Relaxed structures from a DFT study of S at the Σ13 (320)[001] symmetric tilt grain boundary in fcc Cu

They can include metastable forms and reference structures, such as a clean host or a free molecule. Learned potentials proposed many of the starting structures, and made any amorphous part.

A periodic cell (Cu149S), relaxed in r2SCAN with the first 24 atoms held:
150
Lattice="5.3635 6.4461 0 -5.3635 6.4461 0 0 0 25.2424" pbc="T T T"
Cu -1.787 2.502 0
Cu 1.788 2.502 0
Cu -3.575 6.273 0
Cu 0 6.273 0
Cu 3.576 6.273 0
Cu 0 8.948 0
Cu -1.787 4.928 1.133
Cu 1.788 4.928 1.133
Cu 0 11.374 1.133
Cu 0 1.008 1.271
Cu -1.787 7.453 1.271
Cu 1.788 7.454 1.271
Cu 0 3.432 1.736
Cu -1.787 9.878 1.736
Cu 1.788 9.878 1.736
Cu 0 3.432 23.506
Cu -1.787 9.878 23.506
Cu 1.788 9.878 23.506
Cu 0 1.008 23.971
Cu -1.787 7.453 23.971
Cu 1.788 7.454 23.971
Cu -1.787 4.928 24.109
Cu 1.788 4.928 24.109
Cu 0 11.374 24.109
Cu -3.575 5.95 2.448
Cu 0.001 5.948 2.452
Cu 3.576 5.949 2.451
Cu -3.575 8.449 2.716
Cu 0.001 8.447 2.713
Cu 3.575 8.447 2.714
Cu -1.788 4.421 3.437
Cu 1.788 4.421 3.441
Cu 0.001 10.868 3.438
Cu 0 0.504 3.811
Cu 1.789 6.949 3.813
Cu -1.786 6.95 3.811
Cu -0.002 2.954 4.283
Cu -1.785 9.4 4.283
Cu 1.788 9.396 4.289
Cu -3.574 5.432 4.876
Cu 0 5.431 4.884
Cu 3.577 5.431 4.883
Cu -3.574 7.928 5.255
Cu 0.001 7.926 5.256
Cu 3.576 7.926 5.255
Cu -1.792 3.937 5.857
Cu 1.789 3.933 5.862
Cu 0.005 10.384 5.857
Cu -1.788 6.423 6.301
Cu 1.788 6.416 6.3
Cu 0.001 12.869 6.301
Cu -0.004 2.461 6.758
Cu -1.782 8.907 6.757
Cu 1.788 8.907 6.768
Cu -3.575 4.926 7.354
Cu -0.007 4.907 7.36
Cu 3.584 4.907 7.359
Cu -3.576 7.416 7.726
Cu 0.01 7.406 7.726
Cu 3.567 7.406 7.726
Cu -1.796 3.448 8.343
Cu 1.788 3.429 8.344
Cu 0.01 9.893 8.342
Cu 1.788 5.847 8.777
Cu -1.781 5.912 8.795
Cu -0.006 12.356 8.795
Cu -0.019 1.978 9.175
Cu -1.769 8.424 9.174
Cu 1.79 8.429 9.178
Cu -0.04 4.376 9.929
Cu 3.617 4.377 9.928
Cu -3.575 4.456 9.867
Cu -3.575 6.936 10.158
Cu -0.01 6.875 10.158
Cu 3.587 6.875 10.159
Cu 1.788 2.979 10.875
Cu -1.858 2.984 10.951
Cu 0.071 9.431 10.95
Cu 1.788 5.341 11.363
Cu -1.82 5.421 11.352
S 1.785 7.792 11.422
Cu 0.031 11.867 11.352
Cu 0.001 1.505 11.483
Cu -1.789 7.951 11.481
Cu -0.022 3.918 12.629
Cu -0.032 6.545 12.629
Cu 3.608 6.546 12.63
Cu -3.575 6.669 12.634
Cu -1.765 10.364 12.627
Cu 1.79 10.53 12.713
Cu 1.789 8.019 13.636
Cu -0.022 1.535 13.754
Cu -1.765 7.982 13.752
Cu 1.788 5.424 13.922
Cu -1.786 5.464 13.918
Cu -0.001 11.91 13.919
Cu -1.791 3.041 14.377
Cu 1.789 3.009 14.364
Cu 0.005 9.486 14.376
Cu -3.574 6.967 15.081
Cu 0.027 6.957 15.057
Cu 3.55 6.957 15.058
Cu -3.574 4.472 15.355
Cu 0.001 4.453 15.356
Cu 3.575 4.453 15.353
Cu 1.789 8.473 15.996
Cu -0.008 2.029 16.063
Cu -1.779 8.475 16.062
Cu 1.788 5.944 16.45
Cu -1.778 5.955 16.443
Cu -0.008 12.402 16.444
Cu -1.796 3.497 16.91
Cu 1.788 3.49 16.908
Cu 0.009 9.944 16.909
Cu -3.575 7.461 17.51
Cu 0.009 7.46 17.498
Cu 3.567 7.46 17.499
Cu -3.576 4.969 17.887
Cu 0 4.96 17.887
Cu 3.576 4.961 17.887
Cu -0.005 2.501 18.481
Cu -1.782 8.948 18.48
Cu 1.788 8.944 18.455
Cu -0.003 0.015 18.934
Cu -1.783 6.46 18.934
Cu 1.787 6.458 18.935
Cu -1.791 3.969 19.384
Cu 1.788 3.966 19.383
Cu 0.003 10.416 19.383
Cu -3.575 7.956 19.982
Cu 0.004 7.955 19.981
Cu 3.573 7.954 19.981
Cu -3.575 5.46 20.358
Cu 0 5.456 20.359
Cu 3.576 5.457 20.36
Cu 1.789 9.419 20.948
Cu -0.001 2.971 20.959
Cu -1.786 9.418 20.959
Cu 0 0.521 21.427
Cu -1.787 6.968 21.428
Cu 1.788 6.966 21.429
Cu -1.789 4.437 21.803
Cu 1.788 4.435 21.802
Cu 0.001 10.883 21.803
Cu -3.575 8.456 22.526
Cu 0.002 8.457 22.525
Cu 3.573 8.457 22.525
Cu -3.576 5.957 22.792
Cu 0 5.957 22.792
Cu 3.576 5.957 22.793

A periodic cell (Cu150S), relaxed in r2SCAN with the first 24 atoms held:
151
Lattice="5.3635 6.4461 0 -5.3635 6.4461 0 0 0 25.2424" pbc="T T T"
Cu -1.787 2.502 0
Cu 1.788 2.502 0
Cu -3.575 6.273 0
Cu 0 6.273 0
Cu 3.576 6.273 0
Cu 0 8.948 0
Cu -1.787 4.928 1.133
Cu 1.788 4.928 1.133
Cu 0 11.374 1.133
Cu 0 1.008 1.271
Cu -1.787 7.453 1.271
Cu 1.788 7.454 1.271
Cu 0 3.432 1.736
Cu -1.787 9.878 1.736
Cu 1.788 9.878 1.736
Cu 0 3.432 23.506
Cu -1.787 9.878 23.506
Cu 1.788 9.878 23.506
Cu 0 1.008 23.971
Cu -1.787 7.453 23.971
Cu 1.788 7.454 23.971
Cu -1.787 4.928 24.109
Cu 1.788 4.928 24.109
Cu 0 11.374 24.109
Cu -0.002 5.95 2.439
Cu -3.575 5.951 2.44
Cu 3.578 5.951 2.438
Cu -3.576 8.446 2.703
Cu 0.001 8.446 2.702
Cu 3.574 8.447 2.702
Cu -1.793 4.421 3.425
Cu 1.789 4.421 3.42
Cu 0.006 10.866 3.424
Cu 0.001 0.503 3.799
Cu -1.788 6.949 3.799
Cu 1.789 6.944 3.794
Cu -0.005 2.951 4.254
Cu -1.782 9.396 4.255
Cu 1.789 9.395 4.264
Cu -3.576 5.435 4.863
Cu -0.005 5.429 4.854
Cu 3.584 5.428 4.853
Cu -3.575 7.929 5.235
Cu 0.007 7.92 5.23
Cu 3.57 7.921 5.231
Cu -1.798 3.937 5.828
Cu 1.788 3.934 5.803
Cu 0.012 10.383 5.828
Cu -1.789 6.425 6.282
Cu 1.789 6.408 6.271
Cu 0 12.873 6.281
Cu -0.018 2.46 6.711
Cu -1.768 8.905 6.711
Cu 1.789 8.901 6.734
Cu -3.575 4.926 7.332
Cu -0.01 4.918 7.306
Cu 3.588 4.918 7.306
Cu -3.576 7.418 7.699
Cu 0.017 7.399 7.699
Cu 3.56 7.399 7.699
Cu 1.789 3.448 8.199
Cu -1.805 3.441 8.292
Cu 0.02 9.888 8.291
Cu -1.781 5.893 8.766
Cu 1.788 5.877 8.769
Cu -0.006 12.341 8.765
Cu -0.024 1.959 9.116
Cu -1.76 8.405 9.115
Cu 1.788 8.406 9.16
Cu -0.032 4.411 9.819
Cu 3.61 4.413 9.819
Cu -3.576 4.382 9.877
Cu -3.575 6.835 10.109
Cu 0.01 6.886 10.147
Cu 3.567 6.89 10.146
Cu 1.792 2.992 10.518
Cu -1.788 2.95 10.831
Cu -0.001 9.396 10.831
Cu -1.769 5.359 11.327
Cu 1.789 5.405 11.302
Cu -0.018 11.806 11.327
Cu -0.021 1.419 11.442
Cu -1.765 7.862 11.443
Cu 1.788 7.923 11.484
S 1.789 2.381 12.62
Cu -0.087 3.967 12.625
Cu -3.576 6.403 12.622
Cu 0.013 6.558 12.622
Cu 3.564 6.56 12.621
Cu 1.785 10.296 12.622
Cu -1.701 10.414 12.621
Cu -0.022 1.417 13.799
Cu -1.766 7.864 13.8
Cu 1.788 7.923 13.76
Cu -1.77 5.359 13.916
Cu 1.79 5.405 13.943
Cu -0.019 11.806 13.917
Cu -1.787 2.95 14.413
Cu 0.001 9.396 14.413
Cu 1.788 2.992 14.723
Cu -3.576 6.836 15.133
Cu 0.009 6.887 15.098
Cu 3.567 6.888 15.096
Cu -3.576 4.382 15.367
Cu -0.034 4.412 15.424
Cu 3.61 4.411 15.425
Cu -0.025 1.958 16.127
Cu -1.762 8.405 16.127
Cu 1.788 8.405 16.084
Cu -1.782 5.894 16.477
Cu 1.789 5.876 16.475
Cu -0.006 12.341 16.479
Cu -1.807 3.441 16.952
Cu 1.788 3.447 17.043
Cu 0.019 9.887 16.952
Cu -3.575 7.417 17.544
Cu 0.016 7.399 17.544
Cu 3.56 7.399 17.544
Cu -3.577 4.925 17.911
Cu -0.011 4.918 17.936
Cu 3.587 4.918 17.937
Cu -0.019 2.459 18.531
Cu -1.769 8.906 18.531
Cu 1.788 8.9 18.509
Cu -1.788 6.426 18.961
Cu 1.788 6.408 18.971
Cu 0.001 12.872 18.962
Cu -1.8 3.936 19.415
Cu 1.788 3.934 19.438
Cu 0.011 10.382 19.415
Cu -3.575 7.93 20.007
Cu 0.007 7.921 20.012
Cu 3.571 7.921 20.013
Cu -3.576 5.436 20.379
Cu -0.006 5.43 20.388
Cu 3.583 5.429 20.389
Cu -0.005 2.951 20.988
Cu -1.782 9.397 20.987
Cu 1.788 9.394 20.979
Cu 0.002 0.503 21.443
Cu -1.788 6.95 21.444
Cu 1.789 6.944 21.448
Cu -1.794 4.422 21.818
Cu 1.789 4.422 21.822
Cu 0.006 10.867 21.818
Cu -3.575 8.447 22.54
Cu 0.001 8.446 22.54
Cu 3.574 8.447 22.541
Cu -0.002 5.95 22.803
Cu -3.576 5.951 22.802
Cu 3.579 5.951 22.804

A periodic cell (Cu149S), relaxed in r2SCAN with the first 24 atoms held:
150
Lattice="5.3635 6.4461 0 -5.3635 6.4461 0 0 0 25.2424" pbc="T T T"
Cu -1.787 2.502 0
Cu 1.788 2.502 0
Cu -3.575 6.273 0
Cu 0 6.273 0
Cu 3.576 6.273 0
Cu 0 8.948 0
Cu -1.787 4.928 1.133
Cu 1.788 4.928 1.133
Cu 0 11.374 1.133
Cu 0 1.008 1.271
Cu -1.787 7.453 1.271
Cu 1.788 7.454 1.271
Cu 0 3.432 1.736
Cu -1.787 9.878 1.736
Cu 1.788 9.878 1.736
Cu 0 3.432 23.506
Cu -1.787 9.878 23.506
Cu 1.788 9.878 23.506
Cu 0 1.008 23.971
Cu -1.787 7.453 23.971
Cu 1.788 7.454 23.971
Cu -1.787 4.928 24.109
Cu 1.788 4.928 24.109
Cu 0 11.374 24.109
Cu -3.575 5.946 2.448
Cu 3.576 5.946 2.449
Cu 0.001 5.946 2.45
Cu -3.577 8.444 2.708
Cu 0 8.442 2.707
Cu 3.576 8.444 2.71
Cu -1.786 4.416 3.435
Cu 1.786 4.417 3.435
Cu 0 10.861 3.427
Cu 0.001 0.497 3.804
Cu -1.79 6.942 3.809
Cu 1.79 6.941 3.809
Cu 0 2.947 4.277
Cu -1.789 9.389 4.268
Cu 1.79 9.389 4.269
Cu -3.573 5.418 4.875
Cu 0 5.423 4.88
Cu 3.574 5.419 4.875
Cu -3.581 7.918 5.245
Cu -0.001 7.913 5.242
Cu 3.58 7.917 5.246
Cu 0.001 10.371 5.827
Cu -1.789 3.928 5.854
Cu 1.788 3.928 5.853
Cu -1.794 6.408 6.297
Cu 1.792 6.407 6.298
Cu 0 12.848 6.286
Cu -1.789 8.897 6.729
Cu 1.789 8.896 6.729
Cu 0 2.454 6.752
Cu -3.59 4.899 7.355
Cu 0 4.902 7.355
Cu 3.591 4.899 7.354
Cu -3.595 7.392 7.705
Cu -0.002 7.395 7.711
Cu 3.593 7.39 7.707
Cu -1.792 3.43 8.33
Cu 1.793 3.431 8.329
Cu 0 9.866 8.297
Cu -1.805 5.872 8.783
Cu 1.806 5.873 8.783
Cu 0 12.339 8.811
Cu -1.804 8.387 9.109
Cu 1.804 8.387 9.11
Cu 0 1.96 9.165
Cu -3.596 4.377 9.881
Cu 0.001 4.376 9.891
Cu 3.596 4.377 9.88
Cu 0 6.836 10.113
Cu -3.534 6.927 10.176
Cu 3.534 6.926 10.178
Cu -1.787 2.985 10.868
Cu 1.787 2.985 10.868
Cu -1.781 5.438 11.334
Cu 1.782 5.438 11.334
Cu 0.001 11.927 11.328
Cu -1.659 8.035 11.441
Cu 1.66 8.035 11.441
Cu 0 1.494 11.476
S 0.002 9.693 11.867
Cu -0.003 3.905 12.615
Cu 0 6.55 12.622
Cu -3.536 6.664 12.611
Cu 3.538 6.66 12.612
Cu -1.984 10.451 12.747
Cu 1.987 10.451 12.746
Cu 0 1.527 13.747
Cu -1.807 7.962 13.754
Cu 1.808 7.96 13.755
Cu -1.761 5.459 13.929
Cu 1.76 5.457 13.926
Cu 0.002 11.951 13.93
Cu -1.758 3.02 14.416
Cu 1.759 3.019 14.417
Cu 0 9.481 14.38
Cu -3.576 6.947 15.082
Cu 3.578 6.947 15.083
Cu 0 6.955 15.076
Cu -3.565 4.463 15.374
Cu 0 4.461 15.394
Cu 3.566 4.463 15.373
Cu 0.001 2.021 16.073
Cu -1.788 8.475 16.061
Cu 1.789 8.475 16.062
Cu -1.784 5.952 16.466
Cu 1.785 5.952 16.464
Cu 0.001 12.387 16.458
Cu -1.787 3.491 16.935
Cu 1.786 3.492 16.935
Cu 0 9.937 16.904
Cu -3.574 7.454 17.517
Cu 0 7.459 17.519
Cu 3.575 7.455 17.516
Cu -3.575 4.958 17.902
Cu -0.001 4.962 17.908
Cu 3.575 4.958 17.902
Cu 0.001 2.498 18.493
Cu -1.787 8.943 18.488
Cu 1.787 8.943 18.488
Cu 0 0.012 18.942
Cu -1.788 6.457 18.949
Cu 1.788 6.457 18.947
Cu -1.788 3.966 19.398
Cu 1.788 3.967 19.398
Cu 0 10.41 19.386
Cu -3.574 7.953 19.991
Cu 0 7.952 19.994
Cu 3.576 7.954 19.989
Cu -3.577 5.456 20.368
Cu 0 5.457 20.371
Cu 3.577 5.457 20.368
Cu 0.001 2.97 20.968
Cu -1.786 9.416 20.964
Cu 1.788 9.415 20.964
Cu 0 0.52 21.432
Cu -1.788 6.966 21.435
Cu 1.788 6.965 21.435
Cu -1.789 4.435 21.808
Cu 1.79 4.435 21.809
Cu 0.001 10.882 21.804
Cu -3.575 8.456 22.531
Cu 0.001 8.457 22.532
Cu 3.575 8.456 22.529
Cu -3.576 5.957 22.797
Cu 0 5.956 22.797
Cu 3.576 5.957 22.797

A periodic cell (Cu150S), relaxed in r2SCAN with the first 24 atoms held:
151
Lattice="5.3635 6.4461 0 -5.3635 6.4461 0 0 0 25.2424" pbc="T T T"
Cu -1.787 2.502 0
Cu 1.788 2.502 0
Cu -3.575 6.273 0
Cu 0 6.273 0
Cu 3.576 6.273 0
Cu 0 8.948 0
Cu -1.787 4.928 1.133
Cu 1.788 4.928 1.133
Cu 0 11.374 1.133
Cu 0 1.008 1.271
Cu -1.787 7.453 1.271
Cu 1.788 7.454 1.271
Cu 0 3.432 1.736
Cu -1.787 9.878 1.736
Cu 1.788 9.878 1.736
Cu 0 3.432 23.506
Cu -1.787 9.878 23.506
Cu 1.788 9.878 23.506
Cu 0 1.008 23.971
Cu -1.787 7.453 23.971
Cu 1.788 7.454 23.971
Cu -1.787 4.928 24.109
Cu 1.788 4.928 24.109
Cu 0 11.374 24.109
Cu -3.576 5.948 2.437
Cu 0.001 5.949 2.436
Cu 3.576 5.95 2.437
Cu -3.574 8.444 2.698
Cu -0.002 8.445 2.697
Cu 3.575 8.445 2.699
Cu -1.788 4.418 3.418
Cu 1.79 4.417 3.419
Cu -0.002 10.864 3.42
Cu 0 0.499 3.794
Cu -1.787 6.94 3.795
Cu 1.787 6.945 3.794
Cu 0.005 2.944 4.25
Cu 1.783 9.39 4.25
Cu -1.788 9.391 4.256
Cu -3.58 5.424 4.851
Cu 0.005 5.424 4.851
Cu 3.576 5.43 4.85
Cu -3.569 7.916 5.227
Cu -0.006 7.915 5.226
Cu 3.575 7.922 5.229
Cu -1.787 3.926 5.8
Cu 1.796 3.929 5.817
Cu -0.008 10.374 5.816
Cu -1.788 6.399 6.276
Cu 1.788 6.419 6.272
Cu -0.002 12.864 6.272
Cu 0.013 2.45 6.704
Cu -1.787 8.891 6.724
Cu 1.775 8.896 6.704
Cu -3.585 4.905 7.301
Cu 0.01 4.905 7.302
Cu 3.576 4.92 7.302
Cu -3.563 7.385 7.691
Cu -0.013 7.386 7.691
Cu 3.574 7.41 7.698
Cu -1.788 3.439 8.204
Cu 1.807 3.429 8.265
Cu -0.018 9.875 8.264
Cu 1.791 5.89 8.747
Cu -0.002 12.336 8.748
Cu -1.789 5.861 8.772
Cu 0.041 1.951 9.111
Cu -1.788 8.387 9.146
Cu 1.747 8.398 9.111
Cu -3.628 4.4 9.816
Cu 0.053 4.4 9.818
Cu 3.576 4.404 9.8
Cu -3.58 6.874 10.146
Cu 0.005 6.874 10.144
Cu 3.576 6.876 10.134
Cu -1.787 2.889 10.509
Cu 1.854 2.955 10.776
Cu -0.065 9.401 10.773
Cu -1.788 5.415 11.274
Cu 1.856 5.413 11.304
Cu -0.066 11.861 11.304
Cu 0.022 1.483 11.459
Cu -1.787 7.877 11.484
Cu 1.766 7.927 11.458
S -1.789 3.515 12.618
Cu 0.439 3.881 12.625
Cu -3.612 6.559 12.623
Cu 0.039 6.559 12.622
Cu 3.577 6.591 12.622
Cu -1.783 10.295 12.621
Cu 1.344 10.322 12.624
Cu 0.023 1.483 13.786
Cu -1.786 7.875 13.761
Cu 1.767 7.928 13.785
Cu 1.857 5.415 13.941
Cu -0.067 11.861 13.941
Cu -1.786 5.413 13.971
Cu 1.857 2.955 14.467
Cu -0.065 9.4 14.471
Cu -1.787 2.892 14.73
Cu -3.58 6.873 15.099
Cu 0.006 6.874 15.099
Cu 3.576 6.879 15.11
Cu -3.63 4.4 15.425
Cu 0.056 4.4 15.425
Cu 3.576 4.404 15.444
Cu 0.041 1.952 16.132
Cu -1.787 8.385 16.098
Cu 1.749 8.398 16.131
Cu -1.786 5.86 16.472
Cu 1.792 5.89 16.497
Cu -0.003 12.336 16.496
Cu -1.787 3.438 17.037
Cu 1.807 3.428 16.978
Cu -0.019 9.874 16.979
Cu 3.577 7.41 17.546
Cu -3.562 7.386 17.552
Cu -0.011 7.385 17.552
Cu -3.585 4.905 17.941
Cu 0.011 4.904 17.941
Cu 3.575 4.92 17.942
Cu 0.013 2.45 18.538
Cu -1.787 8.89 18.519
Cu 1.776 8.895 18.539
Cu -1.788 6.399 18.967
Cu 1.79 6.418 18.972
Cu -0.001 12.864 18.971
Cu -1.787 3.926 19.442
Cu 1.796 3.928 19.426
Cu -0.008 10.374 19.427
Cu -3.568 7.916 20.016
Cu -0.005 7.916 20.017
Cu 3.576 7.922 20.014
Cu -3.58 5.425 20.391
Cu 0.006 5.424 20.391
Cu 3.576 5.431 20.393
Cu 0.006 2.944 20.992
Cu -1.787 9.39 20.987
Cu 1.784 9.391 20.993
Cu 0.001 0.5 21.449
Cu -1.787 6.94 21.447
Cu 1.788 6.946 21.449
Cu -1.786 4.418 21.823
Cu 1.791 4.417 21.823
Cu -0.002 10.864 21.823
Cu -3.573 8.445 22.544
Cu -0.001 8.444 22.546
Cu 3.577 8.446 22.543
Cu -3.576 5.949 22.806
Cu 0.001 5.949 22.805
Cu 3.576 5.951 22.806

A periodic cell (Cu150S), relaxed in r2SCAN with the first 24 atoms held:
151
Lattice="5.3635 6.4461 0 -5.3635 6.4461 0 0 0 25.2424" pbc="T T T"
Cu -1.787 2.502 0
Cu 1.788 2.502 0
Cu -3.575 6.273 0
Cu 0 6.273 0
Cu 3.576 6.273 0
Cu 0 8.948 0
Cu -1.787 4.928 1.133
Cu 1.788 4.928 1.133
Cu 0 11.374 1.133
Cu 0 1.008 1.271
Cu -1.787 7.453 1.271
Cu 1.788 7.454 1.271
Cu 0 3.432 1.736
Cu -1.787 9.878 1.736
Cu 1.788 9.878 1.736
Cu 0 3.432 23.506
Cu -1.787 9.878 23.506
Cu 1.788 9.878 23.506
Cu 0 1.008 23.971
Cu -1.787 7.453 23.971
Cu 1.788 7.454 23.971
Cu -1.787 4.928 24.109
Cu 1.788 4.928 24.109
Cu 0 11.374 24.109
Cu 0 5.949 2.437
Cu 3.576 5.949 2.436
Cu -3.575 5.95 2.437
Cu -3.576 8.445 2.699
Cu 0.002 8.444 2.698
Cu 3.574 8.445 2.697
Cu -1.79 4.418 3.42
Cu 1.787 4.418 3.418
Cu 0.003 10.863 3.419
Cu -0.001 0.499 3.793
Cu -1.788 6.945 3.794
Cu 1.789 6.941 3.795
Cu -0.005 2.944 4.25
Cu -1.783 9.39 4.25
Cu 1.788 9.391 4.256
Cu -3.576 5.431 4.85
Cu -0.005 5.425 4.852
Cu 3.581 5.425 4.851
Cu -3.577 7.922 5.229
Cu 0.006 7.916 5.227
Cu 3.569 7.916 5.226
Cu -1.796 3.929 5.817
Cu 1.788 3.926 5.8
Cu 0.007 10.375 5.817
Cu -1.79 6.418 6.272
Cu 1.788 6.399 6.276
Cu 0 12.866 6.271
Cu -0.014 2.451 6.704
Cu -1.776 8.896 6.704
Cu 1.788 8.892 6.724
Cu -3.576 4.921 7.302
Cu -0.01 4.906 7.301
Cu 3.585 4.905 7.301
Cu -3.577 7.411 7.698
Cu 0.012 7.386 7.691
Cu 3.562 7.387 7.691
Cu 1.787 3.44 8.205
Cu -1.806 3.429 8.265
Cu 0.018 9.876 8.265
Cu -1.79 5.89 8.748
Cu 0.002 12.337 8.747
Cu 1.786 5.862 8.771
Cu -0.041 1.952 9.112
Cu -1.748 8.398 9.111
Cu 1.788 8.388 9.145
Cu -3.575 4.405 9.8
Cu -0.053 4.401 9.816
Cu 3.628 4.401 9.818
Cu -3.576 6.877 10.134
Cu -0.005 6.875 10.146
Cu 3.579 6.876 10.144
Cu 1.786 2.89 10.511
Cu -1.853 2.956 10.776
Cu 0.065 9.401 10.773
Cu -1.854 5.414 11.305
Cu 1.786 5.417 11.273
Cu 0.068 11.861 11.302
Cu -0.023 1.481 11.458
Cu -1.766 7.929 11.459
Cu 1.788 7.879 11.484
S 1.798 3.521 12.618
Cu -0.435 3.878 12.624
Cu -3.576 6.592 12.622
Cu -0.037 6.56 12.623
Cu 3.613 6.559 12.622
Cu -1.339 10.325 12.625
Cu 1.783 10.297 12.621
Cu -0.022 1.483 13.785
Cu -1.765 7.929 13.786
Cu 1.788 7.876 13.761
Cu -1.856 5.415 13.939
Cu 0.069 11.863 13.943
Cu 1.788 5.415 13.972
Cu -1.853 2.955 14.468
Cu 0.068 9.402 14.471
Cu 1.786 2.893 14.728
Cu -3.575 6.88 15.11
Cu -0.005 6.874 15.099
Cu 3.581 6.875 15.099
Cu -3.575 4.405 15.444
Cu -0.055 4.401 15.425
Cu 3.63 4.401 15.425
Cu -0.039 1.952 16.131
Cu -1.748 8.399 16.132
Cu 1.789 8.386 16.098
Cu -1.791 5.891 16.495
Cu 1.789 5.861 16.472
Cu 0.003 12.337 16.498
Cu -1.807 3.429 16.979
Cu 1.788 3.439 17.037
Cu 0.019 9.875 16.979
Cu -3.575 7.411 17.547
Cu 0.013 7.387 17.552
Cu 3.564 7.386 17.553
Cu -3.576 4.92 17.942
Cu -0.01 4.906 17.941
Cu 3.586 4.905 17.941
Cu -0.012 2.45 18.538
Cu -1.775 8.897 18.538
Cu 1.788 8.891 18.519
Cu -1.789 6.418 18.971
Cu 1.788 6.399 18.967
Cu 0.002 12.865 18.972
Cu -1.796 3.928 19.426
Cu 1.788 3.927 19.442
Cu 0.008 10.375 19.427
Cu -3.575 7.922 20.014
Cu 0.008 7.916 20.016
Cu 3.57 7.916 20.017
Cu -3.576 5.431 20.393
Cu -0.005 5.425 20.391
Cu 3.581 5.425 20.391
Cu -0.004 2.945 20.993
Cu -1.782 9.391 20.992
Cu 1.788 9.39 20.987
Cu 0 0.5 21.449
Cu -1.787 6.946 21.449
Cu 1.789 6.941 21.447
Cu -1.79 4.418 21.823
Cu 1.789 4.418 21.823
Cu 0.003 10.864 21.823
Cu -3.575 8.446 22.544
Cu 0.002 8.445 22.544
Cu 3.574 8.444 22.546
Cu -0.001 5.949 22.805
Cu 3.576 5.949 22.805
Cu -3.575 5.951 22.806

A periodic cell (Cu149S), relaxed in r2SCAN with the first 24 atoms held:
150
Lattice="5.3635 6.4461 0 -5.3635 6.4461 0 0 0 25.2424" pbc="T T T"
Cu -1.787 2.502 0
Cu 1.788 2.502 0
Cu -3.575 6.273 0
Cu 0 6.273 0
Cu 3.576 6.273 0
Cu 0 8.948 0
Cu -1.787 4.928 1.133
Cu 1.788 4.928 1.133
Cu 0 11.374 1.133
Cu 0 1.008 1.271
Cu -1.787 7.453 1.271
Cu 1.788 7.454 1.271
Cu 0 3.432 1.736
Cu -1.787 9.878 1.736
Cu 1.788 9.878 1.736
Cu 0 3.432 23.506
Cu -1.787 9.878 23.506
Cu 1.788 9.878 23.506
Cu 0 1.008 23.971
Cu -1.787 7.453 23.971
Cu 1.788 7.454 23.971
Cu -1.787 4.928 24.109
Cu 1.788 4.928 24.109
Cu 0 11.374 24.109
Cu -3.574 5.914 2.455
Cu 0.001 5.916 2.454
Cu 3.575 5.915 2.455
Cu -3.574 8.405 2.701
Cu 0 8.407 2.702
Cu 3.576 8.407 2.702
Cu -1.791 4.361 3.43
Cu 1.788 4.356 3.432
Cu 0.004 10.807 3.43
Cu -0.001 0.419 3.811
Cu -1.785 6.866 3.811
Cu 1.788 6.869 3.807
Cu -0.001 2.86 4.256
Cu -1.785 9.307 4.255
Cu 1.788 9.314 4.26
Cu -3.575 5.326 4.894
Cu 0.002 5.306 4.878
Cu 3.575 5.305 4.879
Cu -3.575 7.797 5.219
Cu 0.004 7.795 5.229
Cu 3.573 7.795 5.227
Cu -1.777 3.808 5.848
Cu -0.009 10.253 5.847
Cu 1.788 3.78 5.852
Cu 1.788 6.211 6.286
Cu -1.751 6.264 6.311
Cu -0.036 12.708 6.312
Cu -0.005 2.304 6.694
Cu 1.79 8.748 6.655
Cu -1.783 8.75 6.693
Cu -3.575 4.741 7.346
Cu 0.008 4.711 7.415
Cu 3.569 4.711 7.414
Cu -3.575 7.195 7.642
Cu 0.049 7.196 7.707
Cu 3.528 7.197 7.706
Cu -1.747 3.248 8.353
Cu 1.788 3.208 8.371
Cu -0.04 9.694 8.354
Cu -1.813 5.634 8.812
Cu 0.025 12.08 8.812
Cu 1.788 5.578 8.873
Cu 0.02 1.687 9.001
Cu -1.808 8.133 8.999
S 1.788 8.432 8.99
Cu -0.005 3.992 10.147
Cu -0.051 6.583 10.127
Cu 3.627 6.584 10.128
Cu -3.575 6.706 10.117
Cu -1.78 10.44 10.144
Cu 1.789 10.549 10.156
Cu 1.787 7.887 11.145
Cu -0.018 1.488 11.263
Cu -1.767 7.933 11.262
Cu -1.805 5.403 11.402
Cu 1.788 5.379 11.397
Cu 0.018 11.85 11.402
Cu 1.789 2.945 11.851
Cu -1.803 2.963 11.877
Cu 0.017 9.41 11.877
Cu 0.014 6.848 12.557
Cu 3.563 6.849 12.558
Cu -3.574 6.866 12.575
Cu -0.003 4.335 12.853
Cu 3.579 4.335 12.85
Cu -3.574 4.359 12.864
Cu 1.789 8.334 13.5
Cu -0.008 1.886 13.575
Cu -1.777 8.332 13.574
Cu -1.779 5.796 13.943
Cu 1.789 5.784 13.941
Cu -0.007 12.243 13.943
Cu -1.797 3.325 14.424
Cu 1.789 3.321 14.413
Cu 0.012 9.771 14.423
Cu -3.574 7.264 15.004
Cu 0.012 7.261 14.997
Cu 3.565 7.262 14.997
Cu -3.575 4.764 15.402
Cu 0 4.754 15.399
Cu 3.577 4.754 15.398
Cu -0.004 2.276 15.986
Cu -1.781 8.722 15.986
Cu 1.788 8.721 15.961
Cu -1.782 6.215 16.439
Cu 1.788 6.209 16.438
Cu -0.002 12.661 16.437
Cu -1.79 3.72 16.911
Cu 1.788 3.716 16.909
Cu 0.003 10.167 16.911
Cu -3.574 7.673 17.47
Cu 0.004 7.671 17.468
Cu 3.574 7.671 17.468
Cu -3.575 5.17 17.894
Cu 0.001 5.165 17.894
Cu 3.576 5.166 17.893
Cu 1.789 9.12 18.439
Cu -0.001 2.673 18.451
Cu -1.785 9.12 18.45
Cu 0 0.181 18.927
Cu -1.787 6.626 18.929
Cu 1.788 6.626 18.928
Cu -1.788 4.116 19.379
Cu 1.788 4.114 19.377
Cu 0.002 10.562 19.379
Cu -3.575 8.082 19.963
Cu 0.002 8.083 19.963
Cu 3.574 8.082 19.963
Cu -3.575 5.577 20.363
Cu -0.001 5.576 20.362
Cu 3.576 5.577 20.362
Cu 0 3.066 20.945
Cu -1.787 9.512 20.945
Cu 1.788 9.512 20.94
Cu -0.001 0.604 21.425
Cu -1.787 7.051 21.427
Cu 1.788 7.05 21.426
Cu -1.788 4.504 21.798
Cu 1.788 4.505 21.797
Cu 0.001 10.95 21.798
Cu -3.575 8.501 22.517
Cu 0.001 8.502 22.519
Cu 3.575 8.501 22.517
Cu -3.576 5.992 22.796
Cu 0 5.992 22.797
Cu 3.576 5.994 22.797
